Relaxed structures: Fm-3m Cu(111) on I-42d CuGaSe2(101)

12 cells of Cu(111) on 2 of CuGaSe2(101), with [2-31] along [11-1]; the film is strained by +3.6% and +0.9% in the plane and −1.5% along its normal. The learned potential PET-MAD placed the film on the substrate, for up to three pairs of terminations. DFT then relaxed up to 6 Å on each side of the interface, with the rest of the substrate held and the rest of the film rigid, and the same atoms of each slab alone.

The interface (Cu92Ga20Se40), relaxed in r2SCAN+rVV10:
152
Lattice="-2.7971 6.1885 0 -8.3915 -6.1885 0 0 0 50.4" pbc="T T F"
Se -9.774 -0.883 7.429
Se -4.179 -0.883 7.429
Se -7.077 -3.274 8.441
Se -4.28 2.914 8.441
Ga -8.784 0.838 8.618
Ga -3.19 0.838 8.618
Ga -5.606 -1.532 9.214
Ga -2.809 4.657 9.214
Se -6.907 0.423 9.993
Se -1.313 0.423 9.993
Cu -8.279 -3.852 10.434
Cu -5.482 2.336 10.434
Se -9.787 -2.083 11.131
Se -4.193 -2.083 11.131
Cu -8.424 -0.21 11.747
Cu -2.83 -0.21 11.747
Se -6.998 -4.522 12.365
Se -4.201 1.666 12.365
Ga -5.594 -2.662 13.006
Ga -2.797 3.527 13.006
Se -7.014 -0.798 13.63
Se -1.42 -0.798 13.63
Ga -8.392 -5.124 14.254
Ga -5.594 1.065 14.254
Se -6.993 2.938 14.897
Se -1.399 2.938 14.897
Cu -8.392 -1.397 15.501
Cu -2.797 -1.397 15.501
Se -9.768 0.466 16.125
Se -4.174 0.466 16.125
Cu -5.594 -3.859 16.749
Cu -2.797 2.329 16.749
Se -6.993 -2.006 17.353
Se -4.196 4.183 17.353
Ga -5.594 -0.133 17.996
Ga -2.797 6.055 17.996
Se -7.014 1.73 18.62
Se -1.42 1.73 18.62
Ga -8.392 -2.595 19.244
Ga -5.594 3.593 19.244
Se -9.79 -0.722 19.887
Se -4.196 -0.722 19.887
Cu -8.392 1.131 20.491
Cu -2.797 1.131 20.491
Se -6.971 -3.194 21.115
Se -4.174 2.994 21.115
Cu -5.594 -1.331 21.739
Cu -2.797 4.858 21.739
Se -6.993 0.523 22.343
Se -1.399 0.523 22.343
Ga -8.392 -3.793 22.986
Ga -5.594 2.396 22.986
Se -9.812 -1.93 23.61
Se -4.217 -1.93 23.61
Ga -8.392 -0.066 24.234
Ga -2.797 -0.066 24.234
Se -6.993 -4.382 24.877
Se -4.196 1.806 24.877
Cu -5.594 -2.529 25.482
Cu -2.797 3.66 25.482
Se -6.971 -0.665 26.105
Se -1.377 -0.665 26.105
Cu -8.375 -5.021 26.729
Cu -5.516 1.134 26.81
Se -6.957 3.017 27.271
Se -1.384 3.018 27.275
Ga -8.422 -1.259 27.928
Ga -2.796 -1.288 27.988
Se -9.87 0.536 28.635
Se -4.261 0.508 28.772
Ga -5.703 -3.704 29.051
Ga -2.706 2.335 29.207
Se -6.966 -1.769 29.802
Se -3.978 4.357 29.755
Cu -10.529 -0.371 30.881
Cu -5.567 0.013 30.884
Se -1.172 1.615 30.967
Se -7.235 1.895 31.01
Cu -8.932 -2.232 31.088
Cu -5.614 3.611 31.177
Cu -6.539 -1.808 32.927
Cu -2.483 3.905 32.875
Cu -6.234 -4.424 32.959
Cu -8.891 -0.744 32.966
Cu -4.351 -0.34 32.985
Cu -2.361 1.248 33.002
Cu -4.62 2.265 33.032
Cu -8.362 -5.955 33.099
Cu -8.53 -3.409 33.104
Cu -4.215 -2.823 33.078
Cu -2.028 -1.313 33.067
Cu -6.669 0.656 33.059
Cu -7.713 -4.631 35.04
Cu -5.669 -3.091 35.013
Cu -7.97 -2.018 34.997
Cu -3.524 -1.548 35.04
Cu -10.305 -1.038 35.031
Cu -5.858 -0.53 35.014
Cu -8.203 0.529 35.017
Cu -3.775 1.03 35.015
Cu -6.118 2.071 35.041
Cu -1.69 2.591 35.01
Cu -3.967 3.612 34.986
Cu -1.452 0.035 35.052
Cu -7.105 -3.296 37.047
Cu -9.427 -2.278 37.034
Cu -5.011 -1.759 37.036
Cu -7.335 -0.728 37.042
Cu -2.912 -0.214 37.048
Cu -9.667 0.303 37.045
Cu -5.237 0.819 37.035
Cu -3.144 2.365 37.045
Cu -5.453 3.398 37.042
Cu -3.38 4.943 37.04
Cu -0.807 1.35 37.057
Cu -7.578 1.855 37.054
Cu -8.345 -6.089 39.064
Cu -6.247 -4.542 39.064
Cu -8.578 -3.51 39.064
Cu -4.149 -2.995 39.064
Cu -6.48 -1.963 39.064
Cu -2.051 -1.448 39.064
Cu -8.811 -0.932 39.064
Cu -4.382 -0.416 39.064
Cu -6.713 0.615 39.064
Cu -2.284 1.131 39.064
Cu -4.615 2.162 39.064
Cu -2.517 3.709 39.064
Cu -7.725 -4.734 41.067
Cu -5.627 -3.187 41.067
Cu -7.958 -2.155 41.067
Cu -3.529 -1.639 41.067
Cu -10.289 -1.124 41.067
Cu -5.86 -0.608 41.067
Cu -1.431 -0.092 41.067
Cu -8.191 0.423 41.067
Cu -3.762 0.939 41.067
Cu -6.093 1.97 41.067
Cu -1.665 2.486 41.067
Cu -3.995 3.518 41.067
Cu -7.106 -3.38 43.058
Cu -9.437 -2.349 43.058
Cu -5.009 -1.833 43.058
Cu -7.34 -0.802 43.058
Cu -2.911 -0.286 43.058
Cu -9.671 0.23 43.058
Cu -5.242 0.745 43.058
Cu -0.813 1.261 43.058
Cu -7.573 1.777 43.058
Cu -3.144 2.293 43.058
Cu -5.475 3.324 43.058
Cu -3.377 4.871 43.058

The strained slab of Fm-3m Cu(111) alone (Cu72), relaxed in r2SCAN+rVV10:
72
Lattice="-2.7971 6.1885 0 -8.3915 -6.1885 0 0 0 23.04" pbc="T T F"
Cu -8.365 -5.999 6.525
Cu -6.267 -4.45 6.525
Cu -8.599 -3.421 6.524
Cu -4.17 -2.906 6.524
Cu -6.5 -1.872 6.524
Cu -2.072 -1.361 6.524
Cu -8.832 -0.842 6.524
Cu -4.403 -0.326 6.524
Cu -6.734 0.704 6.523
Cu -2.307 1.22 6.525
Cu -4.639 2.247 6.524
Cu -2.538 3.8 6.525
Cu -7.747 -4.65 8.517
Cu -5.65 -3.1 8.518
Cu -7.98 -2.073 8.516
Cu -3.552 -1.556 8.516
Cu -10.312 -1.041 8.518
Cu -5.883 -0.523 8.517
Cu -1.455 -0.011 8.516
Cu -8.214 0.507 8.517
Cu -3.785 1.022 8.519
Cu -6.118 2.054 8.517
Cu -1.686 2.569 8.516
Cu -4.018 3.598 8.515
Cu -7.132 -3.305 10.521
Cu -9.462 -2.273 10.52
Cu -5.034 -1.756 10.521
Cu -7.366 -0.727 10.521
Cu -2.937 -0.21 10.521
Cu -9.697 0.306 10.521
Cu -5.267 0.822 10.521
Cu -0.839 1.335 10.52
Cu -7.599 1.853 10.52
Cu -3.168 2.369 10.521
Cu -5.5 3.4 10.52
Cu -3.403 4.946 10.52
Cu -8.378 -6.085 12.523
Cu -6.28 -4.538 12.523
Cu -8.611 -3.507 12.523
Cu -4.183 -2.991 12.523
Cu -6.514 -1.96 12.523
Cu -2.085 -1.444 12.523
Cu -8.845 -0.928 12.523
Cu -4.416 -0.412 12.523
Cu -6.747 0.619 12.523
Cu -2.318 1.135 12.523
Cu -4.649 2.166 12.523
Cu -2.551 3.713 12.523
Cu -7.759 -4.73 14.526
Cu -5.661 -3.183 14.526
Cu -7.992 -2.151 14.526
Cu -3.563 -1.636 14.526
Cu -10.323 -1.12 14.526
Cu -5.894 -0.604 14.526
Cu -1.465 -0.089 14.526
Cu -8.225 0.427 14.526
Cu -3.796 0.943 14.526
Cu -6.127 1.974 14.526
Cu -1.698 2.49 14.526
Cu -4.029 3.521 14.526
Cu -7.14 -3.377 16.517
Cu -9.471 -2.345 16.517
Cu -5.043 -1.829 16.517
Cu -7.373 -0.798 16.517
Cu -2.945 -0.282 16.517
Cu -9.704 0.234 16.517
Cu -5.276 0.749 16.517
Cu -0.847 1.265 16.517
Cu -7.607 1.781 16.517
Cu -3.178 2.296 16.517
Cu -5.509 3.328 16.517
Cu -3.411 4.875 16.517

The interface (Cu92Ga20Se40), relaxed in r2SCAN+rVV10:
152
Lattice="-2.7971 6.1885 0 -8.3915 -6.1885 0 0 0 50.4" pbc="T T F"
Se -7.374 1.667 7.4
Se -1.78 1.667 7.4
Cu -8.472 -5.806 8.091
Cu -5.675 0.382 8.091
Cu -8.714 -3.24 8.686
Cu -5.917 2.949 8.686
Se -9.686 -0.962 8.983
Se -4.092 -0.962 8.983
Ga -8.307 1.01 9.492
Ga -2.712 1.01 9.492
Se -6.971 -3.348 10.237
Se -4.174 2.841 10.237
Ga -5.59 -1.436 10.833
Ga -2.793 4.752 10.833
Se -6.996 0.419 11.472
Se -1.402 0.419 11.472
Cu -8.397 -3.923 12.075
Cu -5.6 2.265 12.075
Se -9.768 -2.063 12.699
Se -4.174 -2.063 12.699
Cu -8.392 -0.199 13.323
Cu -2.797 -0.199 13.323
Se -6.993 -4.535 13.927
Se -4.196 1.654 13.927
Ga -5.594 -2.662 14.57
Ga -2.797 3.527 14.57
Se -7.014 -0.798 15.194
Se -1.42 -0.798 15.194
Ga -8.392 -5.124 15.818
Ga -5.594 1.065 15.818
Se -6.993 2.938 16.461
Se -1.399 2.938 16.461
Cu -8.392 -1.397 17.065
Cu -2.797 -1.397 17.065
Se -9.768 0.466 17.689
Se -4.174 0.466 17.689
Cu -5.594 -3.859 18.313
Cu -2.797 2.329 18.313
Se -6.993 -2.006 18.918
Se -4.196 4.183 18.918
Ga -5.594 -0.133 19.561
Ga -2.797 6.055 19.561
Se -7.014 1.73 20.184
Se -1.42 1.73 20.184
Ga -8.392 -2.595 20.808
Ga -5.594 3.593 20.808
Se -9.79 -0.722 21.451
Se -4.196 -0.722 21.451
Cu -8.392 1.131 22.056
Cu -2.797 1.131 22.056
Se -6.971 -3.194 22.679
Se -4.174 2.994 22.679
Cu -5.594 -1.331 23.303
Cu -2.797 4.858 23.303
Se -6.993 0.523 23.908
Se -1.399 0.523 23.908
Ga -8.392 -3.793 24.551
Ga -5.594 2.396 24.551
Se -9.812 -1.93 25.175
Se -4.217 -1.93 25.175
Ga -8.392 -0.066 25.798
Ga -2.797 -0.066 25.798
Se -6.995 -4.398 26.451
Se -4.222 1.778 26.453
Cu -5.631 -2.524 27.025
Cu -2.867 3.661 26.999
Se -6.979 -0.649 27.661
Se -1.386 -0.64 27.655
Cu -8.308 -5.031 28.36
Cu -5.571 1.188 28.358
Se -6.991 3.047 28.84
Se -1.408 2.985 28.763
Ga -8.542 -1.272 29.411
Ga -2.926 -1.194 29.457
Se -9.744 0.607 30.283
Se -4.247 0.637 30.287
Ga -7.944 2.241 30.94
Ga -2.459 2.319 30.862
Se -6.971 -1.991 31.13
Se -4.011 4.464 31.082
Cu -4.339 0.721 32.91
Cu -8.314 -4.949 32.986
Cu -8.56 -2.384 32.967
Cu -4.133 -1.845 33.048
Cu -6.429 -0.702 33.031
Cu -1.991 -0.297 32.999
Cu -8.809 0.243 32.954
Cu -6.721 1.8 33.005
Cu -2.446 4.856 33.044
Cu -6.205 -3.388 33.114
Cu -2.173 2.251 33.136
Cu -4.643 3.269 33.051
Cu -7.712 -3.602 35.034
Cu -10.001 -2.539 35.043
Cu -7.932 -1.006 34.996
Cu -3.487 -0.481 34.991
Cu -10.249 0.026 35.001
Cu -5.812 0.56 34.991
Cu -8.169 1.547 35.047
Cu -3.743 2.071 35.017
Cu -6.068 3.116 35.05
Cu -3.958 4.644 35.044
Cu -5.597 -2.015 35.06
Cu -1.383 1.006 35.054
Cu -7.074 -2.249 37.048
Cu -4.955 -0.692 37.05
Cu -7.288 0.322 37.04
Cu -2.873 0.838 37.048
Cu -6.84 -4.84 37.061
Cu -9.168 -3.806 37.056
Cu -4.737 -3.289 37.055
Cu -2.636 -1.73 37.053
Cu -9.388 -1.211 37.053
Cu -0.522 -0.202 37.057
Cu -5.203 1.865 37.055
Cu -3.098 3.412 37.051
Cu -8.307 -5.035 39.07
Cu -6.209 -3.488 39.07
Cu -8.54 -2.457 39.07
Cu -4.111 -1.941 39.07
Cu -6.442 -0.91 39.07
Cu -2.013 -0.394 39.07
Cu -8.773 0.122 39.07
Cu -4.344 0.637 39.07
Cu -6.675 1.669 39.07
Cu -2.246 2.184 39.07
Cu -4.577 3.216 39.07
Cu -2.479 4.763 39.07
Cu -7.687 -3.68 41.074
Cu -5.59 -2.133 41.074
Cu -7.921 -1.102 41.074
Cu -3.492 -0.586 41.074
Cu -10.252 -0.07 41.074
Cu -5.823 0.446 41.074
Cu -1.394 0.961 41.074
Cu -8.154 1.477 41.074
Cu -3.725 1.993 41.074
Cu -6.056 3.024 41.074
Cu -1.627 3.54 41.074
Cu -3.958 4.571 41.074
Cu -6.836 -4.905 43.064
Cu -9.167 -3.874 43.064
Cu -4.738 -3.358 43.064
Cu -7.069 -2.327 43.064
Cu -2.64 -1.811 43.064
Cu -9.4 -1.295 43.064
Cu -4.971 -0.779 43.064
Cu -0.542 -0.264 43.064
Cu -7.302 0.252 43.064
Cu -2.873 0.768 43.064
Cu -5.204 1.799 43.064
Cu -3.106 3.346 43.064
